Relaxed surfaces of LiRuP (P4/nmm)

Miller indices refer to the conventional cell with roughly a = 3.9 Å, c = 5.8 Å. A slab's termination, or an adsorbate's site, needn't be the most stable one. Unless it was free, the lattice is the bulk crystal's, which may come from another functional.

A (001) slab (6 Li, 6 P and 6 Ru atoms), relaxed in r2SCAN:
18
Lattice="3.9597 0 0 0 3.9597 0 0 0 30.175" pbc="T T F"
Li 0.99 0.99 7.317
P 2.97 2.97 8.026
Ru 2.97 0.99 9.25
Ru 0.99 2.97 9.25
P 0.99 0.99 10.473
Li 2.97 2.97 11.29
Li 0.99 0.99 13.043
P 2.97 2.97 13.872
Ru 2.97 0.99 15.088
Ru 0.99 2.97 15.088
P 0.99 0.99 16.303
Li 2.97 2.97 17.132
Li 0.99 0.99 18.885
P 2.97 2.97 19.702
Ru 2.97 0.99 20.925
Ru 0.99 2.97 20.925
P 0.99 0.99 22.149
Li 2.97 2.97 22.858

A (111) slab (10 Li, 10 P and 10 Ru atoms), relaxed in r2SCAN:
30
Lattice="5.5999 0 0 2.8 6.471 0 0 0 25.9895" pbc="T T F"
Li 2.8 0.009 7.513
P 2.8 5.648 7.467
Ru 4.291 4.088 8.038
Ru 6.909 4.088 8.038
Li 5.6 1.535 8.314
P 2.8 2.375 8.624
P 5.6 4.584 9.86
Li 2.8 5.238 10.132
Ru 1.403 2.798 10.449
Ru 4.197 2.798 10.449
Li 2.8 0.404 10.886
P 5.6 1.116 11.209
P 2.8 3.312 12.234
Li 5.6 4.101 12.555
Ru 1.393 1.625 12.995
Ru 4.207 1.625 12.995
Li 2.8 5.62 13.435
P 5.6 6.409 13.755
P 5.6 2.133 14.781
Li 2.8 2.846 15.103
Ru 1.403 0.452 15.541
Ru 4.197 0.452 15.541
Li 5.6 4.483 15.857
P 2.8 5.137 16.129
P 2.8 0.875 17.365
Li 5.6 1.715 17.676
Ru 4.109 5.633 17.951
Ru 7.091 5.633 17.951
Li 2.8 3.241 18.477
P 5.6 4.073 18.523

A (100) slab (8 Li, 8 P and 8 Ru atoms), relaxed in r2SCAN:
24
Lattice="3.9597 0 0 0 5.8339 0 0 0 28.2791" pbc="T T F"
Ru 2.97 0.254 7.256
P 0.99 1.3 7.252
Li 0.99 3.885 7.259
P 2.97 4.72 9.127
Ru 0.99 0.109 9.187
Li 2.97 2.137 9.237
Ru 2.97 0.037 11.16
P 0.99 1.258 11.202
Li 0.99 3.84 11.198
Li 2.97 2.052 13.148
P 2.97 4.632 13.129
Ru 0.99 0.016 13.154
Li 0.99 3.782 15.131
Ru 2.97 5.818 15.125
P 0.99 1.202 15.15
Li 2.97 1.994 17.082
P 2.97 4.576 17.077
Ru 0.99 5.797 17.119
Li 0.99 3.697 19.043
Ru 2.97 5.725 19.092
P 0.99 1.114 19.152
Li 2.97 1.949 21.02
P 2.97 4.534 21.027
Ru 0.99 5.58 21.023

A (101) slab (10 Li, 10 P and 10 Ru atoms), relaxed in r2SCAN:
30
Lattice="3.9597 0 0 0 7.0508 0 0 0 30.1443" pbc="T T F"
Li 0.99 0.997 7.611
Ru 0.99 5.375 7.704
P 2.97 6.37 8.277
P 0.99 3.311 8.685
Ru 2.97 4.315 9.346
Li 2.97 1.462 9.889
Li 0.99 5.986 10.401
Ru 0.99 3.168 10.981
P 2.97 4.184 11.663
P 0.99 1.051 11.933
Ru 2.97 2.06 12.624
Li 2.97 6.306 13.092
Li 0.99 3.754 13.748
Ru 0.99 0.937 14.252
P 2.97 1.94 14.938
P 0.99 5.87 15.206
Ru 2.97 6.873 15.892
Li 2.97 4.056 16.396
Li 0.99 1.504 17.053
Ru 0.99 5.75 17.521
P 2.97 6.758 18.211
P 0.99 3.625 18.481
Ru 2.97 4.641 19.163
Li 2.97 1.824 19.743
Li 0.99 6.347 20.256
Ru 0.99 3.495 20.798
P 2.97 4.499 21.459
P 0.99 1.44 21.868
Ru 2.97 2.435 22.44
Li 2.97 6.812 22.534

A (201) slab (12 Li, 12 P and 12 Ru atoms), relaxed in r2SCAN:
36
Lattice="3.9597 0 0 0 12.3214 0 0 0 25.669" pbc="T T F"
Ru 0.99 11.473 7.352
P 2.97 0.155 7.708
Li 0.99 7.207 8.225
Li 2.97 2.628 8.417
P 0.99 9.652 8.747
Ru 0.99 4.694 9.062
Ru 2.97 10.762 9.181
P 2.97 5.765 9.336
Li 0.99 0.362 9.782
Li 2.97 8.164 10.431
P 0.99 2.868 10.482
Ru 2.97 4.025 10.878
Ru 0.99 10.089 11.035
P 2.97 11.241 11.447
Li 0.99 5.889 11.582
Li 2.97 1.386 12.165
P 0.99 8.297 12.503
Ru 0.99 3.32 12.745
Ru 2.97 9.435 12.924
P 2.97 4.459 13.166
Li 0.99 11.369 13.504
Li 2.97 6.867 14.087
P 0.99 1.515 14.222
Ru 2.97 2.667 14.634
Ru 0.99 8.731 14.791
Li 0.99 4.591 15.238
P 2.97 9.888 15.187
Li 2.97 0.072 15.887
P 0.99 6.991 16.334
Ru 0.99 1.994 16.488
Ru 2.97 8.062 16.607
P 2.97 3.104 16.922
Li 0.99 10.128 17.252
Li 2.97 5.549 17.444
P 0.99 0.279 17.962
Ru 2.97 1.283 18.317

A (103) slab (12 Li, 12 P and 12 Ru atoms), relaxed in r2SCAN:
36
Lattice="3.9597 0 0 0 13.2344 0 0 0 24.4568" pbc="T T F"
P 0.99 1.204 7.284
Ru 0.99 3.461 7.411
Li 2.97 12.323 7.45
Ru 2.97 1.73 8.335
P 2.97 4.048 8.417
Li 0.99 5.647 8.808
P 0.99 10.838 8.972
Li 2.97 8.796 9.171
Ru 0.99 13.147 9.179
Li 0.99 2.612 10.072
Ru 2.97 11.375 10.072
P 2.97 0.458 10.281
P 0.99 7.287 10.7
Li 2.97 5.036 10.89
Ru 0.99 9.595 10.93
Ru 2.97 7.808 11.8
Li 0.99 12.299 11.87
P 2.97 10.125 12.032
P 0.99 3.716 12.425
Li 2.97 1.542 12.587
Ru 0.99 6.032 12.657
Ru 2.97 4.246 13.527
Li 0.99 8.805 13.567
P 2.97 6.554 13.756
P 0.99 0.148 14.176
Ru 0.99 2.466 14.385
Li 2.97 11.229 14.385
Ru 2.97 0.694 15.277
Li 0.99 5.045 15.285
P 2.97 3.003 15.484
Li 2.97 8.194 15.649
P 0.99 9.793 16.04
Ru 0.99 12.111 16.122
Li 0.99 1.518 17.007
Ru 2.97 10.38 17.045
P 2.97 12.637 17.172

A (302) slab (18 Li, 18 P and 18 Ru atoms), relaxed in r2SCAN:
54
Lattice="3.9597 0 0 0 19.2101 0 0 0 25.844" pbc="T T F"
Ru 0.99 18.017 7.382
P 2.97 18.987 7.825
Li 0.99 13.679 7.912
Ru 0.99 11.08 8.432
P 0.99 16.081 8.617
Li 2.97 2.193 8.733
P 2.97 12.134 8.829
Li 0.99 6.808 8.966
Ru 2.97 17.151 9.144
Ru 0.99 4.213 9.551
P 0.99 9.203 9.738
P 2.97 5.254 9.92
Li 0.99 19.023 9.898
Ru 2.97 10.291 10.225
Li 2.97 14.448 10.153
P 0.99 2.265 10.799
Ru 0.99 16.319 10.931
Li 0.99 12.079 11.046
Li 2.97 7.571 11.225
Ru 2.97 3.379 11.3
P 2.97 17.427 11.444
Ru 0.99 9.416 12.022
Li 0.99 5.173 12.173
P 0.99 14.396 12.224
Li 2.97 0.624 12.349
P 2.97 10.524 12.536
Ru 2.97 15.493 12.751
Ru 0.99 2.502 13.093
P 0.99 7.471 13.308
Li 0.99 17.371 13.495
P 2.97 3.599 13.62
Li 2.97 12.822 13.671
Ru 2.97 8.58 13.822
P 0.99 0.568 14.4
Ru 0.99 14.616 14.544
Li 0.99 10.424 14.619
Li 2.97 5.917 14.798
Ru 2.97 1.677 14.913
P 2.97 15.731 15.045
Ru 0.99 7.704 15.619
Li 0.99 3.548 15.691
P 0.99 12.741 15.924
Li 2.97 18.183 15.946
P 2.97 8.792 16.106
Ru 2.97 13.783 16.293
Ru 0.99 0.844 16.7
Li 2.97 11.187 16.878
P 0.99 5.862 17.015
Li 0.99 15.803 17.111
P 2.97 1.914 17.227
Ru 2.97 6.916 17.412
Li 2.97 4.317 17.932
P 0.99 18.219 18.019
Ru 2.97 19.189 18.462

A (201) slab (12 Li, 12 P and 12 Ru atoms), relaxed in r2SCAN:
36
Lattice="3.9597 0 0 0 12.3214 0 0 0 26.2304" pbc="T T F"
Li 0.99 1.533 7.618
P 0.99 4.02 8.081
Ru 2.97 5.017 8.418
Ru 0.99 11.332 8.42
P 2.97 0.111 8.703
Li 0.99 7.132 9.146
Li 2.97 2.583 9.703
P 0.99 9.609 9.928
Ru 0.99 4.529 10.295
Ru 2.97 10.749 10.288
P 2.97 5.709 10.633
Li 0.99 0.309 10.889
Li 2.97 8.156 11.553
P 0.99 2.769 11.809
Ru 2.97 3.941 12.167
Ru 0.99 10.087 12.175
P 2.97 11.249 12.557
Li 0.99 5.858 12.863
Li 2.97 1.373 13.367
P 0.99 8.304 13.674
Ru 0.99 3.291 14.064
Ru 2.97 9.465 14.056
P 2.97 4.462 14.421
Li 0.99 11.397 14.677
Li 2.97 6.922 15.341
P 0.99 1.522 15.598
Ru 2.97 2.702 15.936
Ru 0.99 8.804 15.942
P 2.97 9.943 16.302
Li 0.99 4.649 16.527
Li 2.97 0.099 17.084
P 0.99 7.121 17.528
Ru 0.99 2.214 17.813
Ru 2.97 8.22 17.81
P 2.97 3.211 18.149
Li 2.97 5.698 18.613

A (301) slab (16 Li, 16 P and 16 Ru atoms), relaxed in r2SCAN:
48
Lattice="3.9597 0 0 0 17.944 0 0 0 24.4607" pbc="T T F"
Ru 0.99 11.697 7.459
Li 0.99 1.817 7.574
P 2.97 12.735 7.709
P 0.99 4.315 7.847
Ru 2.97 5.337 8.105
Li 2.97 15.27 8.183
Li 0.99 7.491 8.595
Ru 0.99 17.358 8.682
P 2.97 0.521 8.832
P 0.99 10.026 9.037
Ru 2.97 11.18 9.349
Li 2.97 3.034 9.63
Li 0.99 13.157 9.752
Ru 0.99 5.008 10.013
P 2.97 6.212 10.245
P 0.99 15.703 10.293
Ru 2.97 16.901 10.555
Li 2.97 8.718 10.891
Li 0.99 0.892 11.059
Ru 0.99 10.722 11.258
P 2.97 11.91 11.548
P 0.99 3.414 11.697
Ru 2.97 4.614 11.96
Li 2.97 14.439 12.048
Li 0.99 6.573 12.413
Ru 0.99 16.399 12.5
P 2.97 17.599 12.763
P 0.99 9.103 12.913
Ru 2.97 10.291 13.202
Li 2.97 2.177 13.402
Li 0.99 12.294 13.57
Ru 0.99 4.111 13.906
P 2.97 5.309 14.168
P 0.99 14.801 14.216
Ru 2.97 16.005 14.448
Li 2.97 7.855 14.709
Li 0.99 0.035 14.83
Ru 0.99 9.832 15.112
P 2.97 10.986 15.423
P 0.99 2.548 15.629
Ru 2.97 3.655 15.779
Li 2.97 13.521 15.866
Li 0.99 5.743 16.278
Ru 0.99 15.676 16.356
P 2.97 16.698 16.613
P 0.99 8.278 16.751
Li 2.97 1.251 16.887
Ru 2.97 9.316 17.002

A (103) slab (12 Li, 12 P and 12 Ru atoms), relaxed in r2SCAN:
36
Lattice="3.9597 0 0 0 13.2344 0 0 0 26.2023" pbc="T T F"
P 0.99 1.311 7.386
Li 2.97 12.402 7.434
Ru 2.97 1.697 8.362
P 0.99 10.843 8.939
Li 2.97 8.71 9.16
Ru 0.99 13.163 9.185
Ru 2.97 11.376 10.028
P 2.97 0.451 10.32
Li 0.99 2.325 10.372
P 0.99 7.273 10.687
Li 2.97 5.134 10.837
Ru 0.99 9.586 10.889
Ru 2.97 7.812 11.781
Li 0.99 12.232 11.892
P 2.97 10.13 11.993
P 0.99 3.725 12.454
Li 2.97 1.518 12.658
Ru 0.99 6.036 12.658
Ru 2.97 4.251 13.545
Li 0.99 8.769 13.544
P 2.97 6.562 13.748
P 0.99 0.156 14.21
Li 2.97 11.289 14.31
Ru 0.99 2.475 14.421
Ru 2.97 0.7 15.313
Li 0.99 5.153 15.365
P 2.97 3.014 15.515
Li 2.97 7.962 15.83
P 0.99 9.836 15.882
Ru 0.99 12.145 16.175
Li 0.99 1.577 17.042
Ru 2.97 10.358 17.017
P 2.97 12.678 17.264
Ru 0.99 8.59 17.84
P 2.97 8.975 18.817
Li 0.99 11.119 18.768

A (203) slab (16 Li, 16 P and 16 Ru atoms), relaxed in r2SCAN:
48
Lattice="3.9597 0 0 0 16.6509 0 0 0 25.5188" pbc="T T F"
Ru 0.99 14.657 7.236
Li 0.99 0.62 7.635
P 0.99 12.462 7.778
P 2.97 15.507 7.981
Li 2.97 10.528 8.52
Ru 0.99 4.736 8.61
Ru 2.97 13.279 8.631
P 0.99 2.546 9.221
Li 0.99 7.286 9.195
P 2.97 5.61 9.355
Li 2.97 0.532 10.031
Ru 2.97 3.401 10.048
Ru 0.99 11.77 9.956
Li 0.99 14.627 10.031
P 0.99 9.484 10.422
P 2.97 12.599 10.858
Ru 2.97 10.313 11.307
Ru 0.99 1.964 11.436
Li 0.99 4.811 11.39
Li 2.97 7.368 11.354
P 0.99 16.358 11.971
P 2.97 2.829 12.304
Ru 0.99 8.879 12.669
Li 2.97 14.351 12.739
Ru 2.97 0.56 12.85
Li 0.99 11.739 12.779
P 0.99 6.61 13.215
P 2.97 9.732 13.548
Li 2.97 4.628 14.129
Ru 2.97 7.475 14.082
Li 0.99 2.07 14.164
Ru 0.99 15.777 14.212
P 0.99 13.491 14.661
P 2.97 16.606 15.097
Ru 0.99 6.038 15.471
Li 0.99 8.907 15.488
Li 2.97 11.463 15.488
Ru 2.97 14.32 15.563
P 0.99 3.829 16.164
Li 2.97 2.153 16.324
P 2.97 6.893 16.297
Ru 2.97 4.703 16.909
Ru 0.99 12.811 16.888
Li 0.99 15.562 16.999
P 0.99 10.583 17.538
P 2.97 13.628 17.74
Li 2.97 8.819 17.884
Ru 2.97 11.433 18.282

A (302) slab (18 Li, 18 P and 18 Ru atoms), relaxed in r2SCAN:
54
Lattice="3.9597 0 0 0 19.2101 0 0 0 24.6415" pbc="T T F"
Ru 0.99 18.094 7.28
P 0.99 4.227 7.371
Li 0.99 13.668 7.812
P 2.97 19.048 7.753
Ru 2.97 5.119 7.931
Li 2.97 8.725 7.947
Li 2.97 2.384 8.399
Ru 0.99 11.053 8.41
P 0.99 16.117 8.459
P 2.97 12.122 8.762
Ru 2.97 17.173 9.012
Li 0.99 6.729 9.212
Ru 0.99 4.141 9.641
P 0.99 9.178 9.734
Li 0.99 19.049 9.824
Li 2.97 14.442 10.045
P 2.97 5.26 10.234
Ru 2.97 10.292 10.202
Ru 0.99 16.309 10.786
P 0.99 2.18 10.918
Li 0.99 12.089 11.01
P 2.97 17.424 11.308
Ru 2.97 3.273 11.414
Li 2.97 7.579 11.352
Ru 0.99 9.444 12.019
P 0.99 14.406 12.113
Li 2.97 0.581 12.341
Li 0.99 5.152 12.3
P 2.97 10.537 12.528
Ru 2.97 15.499 12.623
Ru 0.99 2.46 13.228
P 0.99 7.519 13.333
Li 0.99 17.364 13.289
Li 2.97 12.854 13.631
P 2.97 3.553 13.723
Ru 2.97 8.634 13.855
P 0.99 0.473 14.408
Ru 0.99 14.651 14.439
Li 0.99 10.501 14.596
Li 2.97 5.894 14.818
P 2.97 15.765 14.907
Ru 2.97 1.592 15.001
Li 2.97 18.214 15.429
Ru 0.99 7.77 15.629
P 0.99 12.821 15.879
Li 0.99 3.349 16.243
P 2.97 8.826 16.183
Ru 2.97 13.889 16.232
Ru 0.99 0.614 16.71
Li 0.99 16.218 16.694
Li 2.97 11.275 16.83
P 0.99 5.895 16.889
P 2.97 1.506 17.271
Ru 2.97 6.849 17.361
